Relaxed structures: Pm-3m VIr3(100) on I4/mmm Ca2ZnN2(001)

4 cells of VIr3(100) on 5 of Ca2ZnN2(001), with [001] along [2-10]; the film is strained by +4.9% and +4.9% in the plane and −3.2% along its normal. The learned potential PET-MAD placed the film on the substrate, for up to three pairs of terminations. DFT then relaxed up to 6 Å on each side of the interface, with the rest of the substrate held and the rest of the film rigid, and the same atoms of each slab alone.

The interface (40 Ca, 48 Ir, 40 N, 16 V and 20 Zn atoms), relaxed in r2SCAN+rVV10:
164
Lattice="3.5633 7.1265 0 -7.1265 3.5633 0 0 0 51.2" pbc="T T F"
Ca 0.001 0.002 6.759
Ca -3.562 3.565 6.759
Ca 0.001 3.565 6.759
Ca -3.562 7.128 6.759
Ca 0.001 7.128 6.759
N -1.784 1.784 7.001
N -5.347 5.347 7.001
N -1.784 5.347 7.001
N 1.78 5.347 7.001
N -1.784 8.911 7.001
Zn -1.78 1.784 8.828
Zn -5.344 5.347 8.828
Zn -1.78 5.347 8.828
Zn 1.783 5.347 8.828
Zn -1.78 8.91 8.828
N -1.779 1.78 10.647
N -5.343 5.343 10.647
N -1.779 5.343 10.647
N 1.784 5.343 10.647
N -1.779 8.906 10.647
Ca 0 -0.001 10.85
Ca -3.563 3.562 10.85
Ca 0 3.562 10.85
Ca -3.563 7.126 10.85
Ca 0 7.126 10.85
Ca -1.782 1.782 13.017
Ca -5.345 5.345 13.017
Ca -1.782 5.345 13.017
Ca 1.782 5.345 13.017
Ca -1.782 8.908 13.017
N 0 0 13.229
N -3.563 3.563 13.229
N 0 3.563 13.229
N -3.563 7.127 13.229
N 0 7.127 13.229
Zn 0 0 15.056
Zn -3.563 3.563 15.056
Zn 0 3.563 15.056
Zn -3.563 7.127 15.056
Zn 0 7.127 15.056
N 0 0 16.882
N -3.563 3.563 16.882
N 0 3.563 16.882
N -3.563 7.127 16.882
N 0 7.127 16.882
Ca -1.782 1.782 17.095
Ca -5.345 5.345 17.095
Ca -1.782 5.345 17.095
Ca 1.782 5.345 17.095
Ca -1.782 8.908 17.095
Ca 0 0 19.282
Ca -3.563 3.563 19.282
Ca 0 3.563 19.282
Ca -3.563 7.127 19.282
Ca 0 7.127 19.282
N -1.782 1.782 19.494
N -5.345 5.345 19.494
N -1.782 5.345 19.494
N 1.782 5.345 19.494
N -1.782 8.908 19.494
Zn -1.782 1.782 21.32
Zn -5.345 5.345 21.32
Zn -1.782 5.345 21.32
Zn 1.782 5.345 21.32
Zn -1.782 8.908 21.32
N -1.782 1.782 23.147
N -5.345 5.345 23.147
N -1.782 5.345 23.147
N 1.782 5.345 23.147
N -1.782 8.908 23.147
Ca 0 0 23.359
Ca -3.563 3.563 23.359
Ca 0 3.563 23.359
Ca -3.563 7.127 23.359
Ca 0 7.127 23.359
Ca -1.761 1.787 25.54
Ca -1.766 5.363 25.525
Ca 1.762 5.359 25.549
Ca -1.763 8.903 25.535
Ca -5.357 5.35 25.557
N -3.555 3.565 25.707
N -3.563 7.142 25.689
N 0.009 7.127 25.721
N 0.008 3.583 25.758
N -3.558 10.684 25.872
Zn -3.493 3.547 27.505
Zn -3.648 7.226 27.475
Zn 0.151 7.167 27.548
Zn -0.039 3.625 27.598
Zn -3.587 10.634 27.71
N -3.477 3.454 29.345
Ca -1.781 5.42 29.338
N -3.649 7.257 29.307
Ca -1.722 8.89 29.326
Ca -1.634 1.728 29.419
Ca -5.356 5.465 29.377
N 0.09 7.175 29.384
N -0.077 3.635 29.461
N -7.005 3.679 29.644
Ca 1.49 5.426 30.144
V -3.283 3.237 31.143
V -3.61 7.195 31.119
Ir -0.879 3.684 31.48
V -6.713 3.815 31.497
Ir 0.219 7.744 31.475
Ir -4.47 5.141 31.956
Ir -2.132 8.784 31.986
V -1.586 6.053 32.158
Ir 2.821 6.058 33.426
Ir -1.654 1.611 33.454
Ir 0.957 2.513 33.607
Ir -2.571 4.197 33.582
Ir 0.173 5.151 33.594
Ir -3.444 6.966 33.652
Ir -5.251 3.398 33.828
Ir -0.714 7.835 33.941
V 0.027 0.736 35.272
Ir 1.21 6.897 35.339
V -3.276 2.566 35.434
Ir -0.801 3.381 35.381
V 1.928 4.279 35.419
Ir -4.286 5.226 35.398
V -1.685 5.944 35.373
Ir -2.707 8.751 35.403
Ir -1.652 1.61 37.221
Ir 1.021 2.501 37.221
Ir -5.215 3.392 37.221
Ir -2.543 4.283 37.221
Ir 0.13 5.173 37.221
Ir 2.802 6.064 37.221
Ir -3.433 6.955 37.221
Ir -0.761 7.846 37.221
V 0.13 0.719 39.061
V -3.433 2.501 39.061
Ir -0.761 3.392 39.061
V 1.911 4.283 39.061
Ir -4.324 5.173 39.061
V -1.652 6.064 39.061
Ir 1.021 6.955 39.061
Ir -2.543 8.737 39.061
Ir -1.653 1.61 40.857
Ir 1.019 2.501 40.857
Ir -5.216 3.392 40.857
Ir -2.544 4.283 40.857
Ir 0.129 5.173 40.857
Ir 2.801 6.065 40.857
Ir -3.434 6.955 40.857
Ir -0.762 7.846 40.857
Ir -0.767 3.387 42.735
Ir -4.331 5.169 42.735
Ir 1.014 6.95 42.735
Ir -2.549 8.732 42.735
V 0.151 0.729 42.865
V -3.413 2.511 42.865
V 1.932 4.293 42.865
V -1.631 6.074 42.865
Ir -1.642 1.603 44.433
Ir 1.026 2.512 44.434
Ir -5.206 3.385 44.433
Ir -2.537 4.294 44.434
Ir 0.139 5.167 44.433
Ir 2.808 6.076 44.434
Ir -3.424 6.948 44.433
Ir -0.755 7.857 44.434

The strained slab of Pm-3m VIr3(100) alone (48 Ir and 16 V atoms), relaxed in r2SCAN+rVV10:
64
Lattice="3.5633 7.1265 0 -7.1265 3.5633 0 0 0 25.92" pbc="T T F"
Ir -0.638 3.65 6.685
Ir -4.386 5.062 6.685
Ir 0.959 6.844 6.685
Ir -2.419 8.995 6.685
V -3.609 2.678 6.796
V -6.761 4.254 6.797
V 1.736 4.46 6.796
V -1.416 6.036 6.797
Ir -1.621 1.684 8.23
Ir -3.403 7.029 8.229
Ir 1.051 2.575 8.452
Ir -2.512 4.356 8.451
Ir 2.833 6.138 8.451
Ir -0.73 7.92 8.451
Ir -5.184 3.466 8.561
Ir 0.16 5.247 8.561
V 0.045 0.851 10.332
V -3.287 2.517 10.332
Ir -0.761 3.404 10.293
V 2.058 4.298 10.332
Ir -4.263 5.309 10.293
V -1.736 6.196 10.332
Ir 1.082 7.091 10.293
Ir -2.543 8.749 10.293
Ir -1.621 1.684 12.097
Ir 1.051 2.575 12.097
Ir -5.185 3.466 12.097
Ir -2.512 4.357 12.097
Ir 0.16 5.247 12.097
Ir 2.833 6.138 12.097
Ir -3.403 7.029 12.097
Ir -0.73 7.92 12.097
V 0.16 0.793 13.937
V -3.403 2.575 13.937
Ir -0.731 3.466 13.937
V 1.942 4.357 13.937
Ir -4.294 5.247 13.937
V -1.621 6.138 13.937
Ir 1.051 7.029 13.937
Ir -2.512 8.811 13.937
Ir -1.622 1.684 15.732
Ir 1.05 2.575 15.733
Ir -5.186 3.466 15.732
Ir -2.513 4.357 15.733
Ir 0.159 5.247 15.732
Ir 2.831 6.139 15.733
Ir -3.404 7.029 15.732
Ir -0.732 7.92 15.733
Ir -0.737 3.461 17.611
Ir -4.3 5.243 17.611
Ir 1.045 7.024 17.611
Ir -2.519 8.806 17.611
V 0.181 0.803 17.74
V -3.382 2.585 17.74
V 1.963 4.367 17.74
V -1.601 6.148 17.74
Ir -1.612 1.677 19.309
Ir 1.057 2.586 19.309
Ir -5.175 3.459 19.309
Ir -2.506 4.368 19.309
Ir 0.17 5.241 19.309
Ir 2.838 6.15 19.309
Ir -3.393 7.022 19.309
Ir -0.725 7.931 19.309

The interface (40 Ca, 48 Ir, 40 N, 16 V and 20 Zn atoms), relaxed in r2SCAN+rVV10:
164
Lattice="3.5633 7.1265 0 -7.1265 3.5633 0 0 0 51.2" pbc="T T F"
Ca 0.001 0.002 6.716
Ca -3.562 3.565 6.716
Ca 0.001 3.565 6.716
Ca -3.562 7.128 6.716
Ca 0.001 7.128 6.716
N -1.784 1.784 6.957
N -5.347 5.347 6.957
N -1.784 5.347 6.957
N 1.78 5.347 6.957
N -1.784 8.911 6.957
Zn -1.78 1.784 8.784
Zn -5.344 5.347 8.784
Zn -1.78 5.347 8.784
Zn 1.783 5.347 8.784
Zn -1.78 8.91 8.784
N -1.779 1.78 10.604
N -5.343 5.343 10.604
N -1.779 5.343 10.604
N 1.784 5.343 10.604
N -1.779 8.906 10.604
Ca 0 -0.001 10.806
Ca -3.563 3.562 10.806
Ca 0 3.562 10.806
Ca -3.563 7.126 10.806
Ca 0 7.126 10.806
Ca -1.782 1.782 12.973
Ca -5.345 5.345 12.973
Ca -1.782 5.345 12.973
Ca 1.782 5.345 12.973
Ca -1.782 8.908 12.973
N 0 0 13.186
N -3.563 3.563 13.186
N 0 3.563 13.186
N -3.563 7.127 13.186
N 0 7.127 13.186
Zn 0 0 15.012
Zn -3.563 3.563 15.012
Zn 0 3.563 15.012
Zn -3.563 7.127 15.012
Zn 0 7.127 15.012
N 0 0 16.838
N -3.563 3.563 16.838
N 0 3.563 16.838
N -3.563 7.127 16.838
N 0 7.127 16.838
Ca -1.782 1.782 17.051
Ca -5.345 5.345 17.051
Ca -1.782 5.345 17.051
Ca 1.782 5.345 17.051
Ca -1.782 8.908 17.051
Ca 0 0 19.238
Ca -3.563 3.563 19.238
Ca 0 3.563 19.238
Ca -3.563 7.127 19.238
Ca 0 7.127 19.238
N -1.782 1.782 19.451
N -5.345 5.345 19.451
N -1.782 5.345 19.451
N 1.782 5.345 19.451
N -1.782 8.908 19.451
Zn -1.782 1.782 21.277
Zn -5.345 5.345 21.277
Zn -1.782 5.345 21.277
Zn 1.782 5.345 21.277
Zn -1.782 8.908 21.277
N -1.782 1.782 23.103
N -5.345 5.345 23.103
N -1.782 5.345 23.103
N 1.782 5.345 23.103
N -1.782 8.908 23.103
Ca 0 0 23.316
Ca -3.563 3.563 23.316
Ca 0 3.563 23.316
Ca -3.563 7.127 23.316
Ca 0 7.127 23.316
Ca -1.781 1.776 25.497
Ca -5.345 5.345 25.532
Ca 1.776 5.345 25.498
Ca -1.781 5.351 25.498
N 0 7.127 25.496
Ca -1.775 8.908 25.497
N -3.557 3.56 25.78
N -0.004 3.568 25.779
N -3.559 7.132 25.781
N 3.56 7.121 25.777
Zn 0 7.126 27.267
Zn -0.066 3.454 27.609
Zn -3.49 3.682 27.61
Zn -3.677 7.192 27.612
Zn -3.449 10.617 27.607
N 0.002 7.128 29.019
Ca -1.784 1.574 29.471
N -0.085 3.385 29.461
N -6.948 3.478 29.459
N -3.478 3.744 29.462
Ca -5.347 5.343 29.499
Ca 1.578 5.359 29.486
Ca -1.762 5.548 29.488
N -3.744 7.212 29.464
Ca -1.575 8.901 29.473
Ir -0.087 2.879 31.544
Ir -6.441 3.472 31.548
Ir -3.48 4.25 31.543
Ir -4.25 7.206 31.54
Ir -2.734 1.711 32.02
Ir 1.713 6.296 32.047
Ir -1.71 7.952 32.028
Ir -0.827 5.414 32.056
V -5.345 5.339 32.968
V -1.797 3.553 33.405
V -3.56 8.89 33.404
Ir -0.691 1.057 33.454
Ir -4.605 2.871 33.457
Ir 1.056 4.241 33.453
Ir -2.885 6.085 33.456
V -0.001 7.15 33.658
Ir -2.661 1.812 35.342
Ir -0.899 5.328 35.335
Ir 1.802 6.229 35.335
Ir -1.808 8.03 35.341
Ir -0.006 2.692 35.402
Ir -6.253 3.56 35.399
Ir -3.558 4.441 35.402
Ir -4.439 7.135 35.406
Ir -0.891 0.893 37.13
Ir -4.454 2.675 37.13
V -1.781 3.566 37.13
Ir 0.891 4.456 37.13
V -5.345 5.347 37.13
Ir -2.672 6.238 37.13
V 0 7.129 37.13
V -3.563 8.911 37.13
Ir -2.672 1.784 38.969
Ir 0 2.675 38.969
Ir -6.236 3.566 38.969
Ir -3.563 4.456 38.969
Ir -0.891 5.347 38.969
Ir 1.782 6.238 38.969
Ir -4.454 7.129 38.969
Ir -1.781 8.02 38.969
V -1.767 3.562 40.715
V -5.33 5.344 40.715
V 0.015 7.126 40.715
V -3.549 8.907 40.715
Ir -0.895 0.893 40.825
Ir -4.459 2.675 40.825
Ir 0.886 4.457 40.825
Ir -2.677 6.238 40.825
Ir -2.673 1.777 42.703
Ir -0.011 2.677 42.705
Ir -6.236 3.558 42.703
Ir -3.574 4.459 42.705
Ir -0.891 5.34 42.703
Ir 1.771 6.24 42.705
Ir -4.454 7.122 42.703
Ir -1.793 8.022 42.705
V -1.802 3.58 44.308
V -5.365 5.361 44.308
V -0.02 7.143 44.308
V -3.583 8.925 44.308
Ir -0.878 0.88 44.466
Ir -4.441 2.661 44.466
Ir 0.904 4.443 44.466
Ir -2.659 6.225 44.466

The strained slab of Pm-3m VIr3(100) alone (48 Ir and 16 V atoms), relaxed in r2SCAN+rVV10:
64
Lattice="3.5633 7.1265 0 -7.1265 3.5633 0 0 0 25.92" pbc="T T F"
Ir -2.677 1.786 6.684
Ir -0.003 2.676 6.683
Ir -6.24 3.567 6.681
Ir -3.567 4.458 6.683
Ir -0.895 5.349 6.681
Ir 1.778 6.24 6.683
Ir -4.458 7.13 6.684
Ir -1.785 8.021 6.683
V -1.783 3.572 8.211
V -5.35 5.342 8.21
V -0.005 7.124 8.211
V -3.564 8.916 8.21
Ir -0.894 0.895 8.346
Ir -4.46 2.678 8.346
Ir 0.886 4.459 8.346
Ir -2.675 6.239 8.346
Ir -2.676 1.786 10.253
Ir -0.005 2.677 10.254
Ir -6.24 3.568 10.255
Ir -3.568 4.459 10.254
Ir -0.895 5.35 10.255
Ir 1.776 6.241 10.254
Ir -4.458 7.132 10.253
Ir -1.787 8.023 10.254
Ir -0.895 0.895 11.993
Ir -4.458 2.677 11.993
V -1.786 3.568 11.993
Ir 0.887 4.458 11.993
V -5.349 5.349 11.993
Ir -2.676 6.24 11.993
V -0.004 7.131 11.993
V -3.567 8.913 11.993
Ir -2.676 1.786 13.833
Ir -0.004 2.677 13.833
Ir -6.24 3.568 13.833
Ir -3.567 4.458 13.833
Ir -0.895 5.349 13.833
Ir 1.778 6.24 13.833
Ir -4.458 7.131 13.833
Ir -1.786 8.022 13.833
V -1.771 3.564 15.578
V -5.334 5.346 15.578
V 0.01 7.128 15.578
V -3.553 8.909 15.578
Ir -0.9 0.895 15.689
Ir -4.463 2.677 15.689
Ir 0.882 4.459 15.689
Ir -2.681 6.24 15.689
Ir -2.677 1.779 17.566
Ir -0.015 2.679 17.568
Ir -6.24 3.561 17.566
Ir -3.578 4.461 17.568
Ir -0.895 5.342 17.566
Ir 1.767 6.242 17.568
Ir -4.458 7.124 17.566
Ir -1.797 8.024 17.568
V -1.806 3.582 19.172
V -5.369 5.364 19.172
V -0.024 7.145 19.172
V -3.587 8.927 19.172
Ir -0.882 0.882 19.329
Ir -4.445 2.663 19.329
Ir 0.9 4.445 19.329
Ir -2.664 6.227 19.329
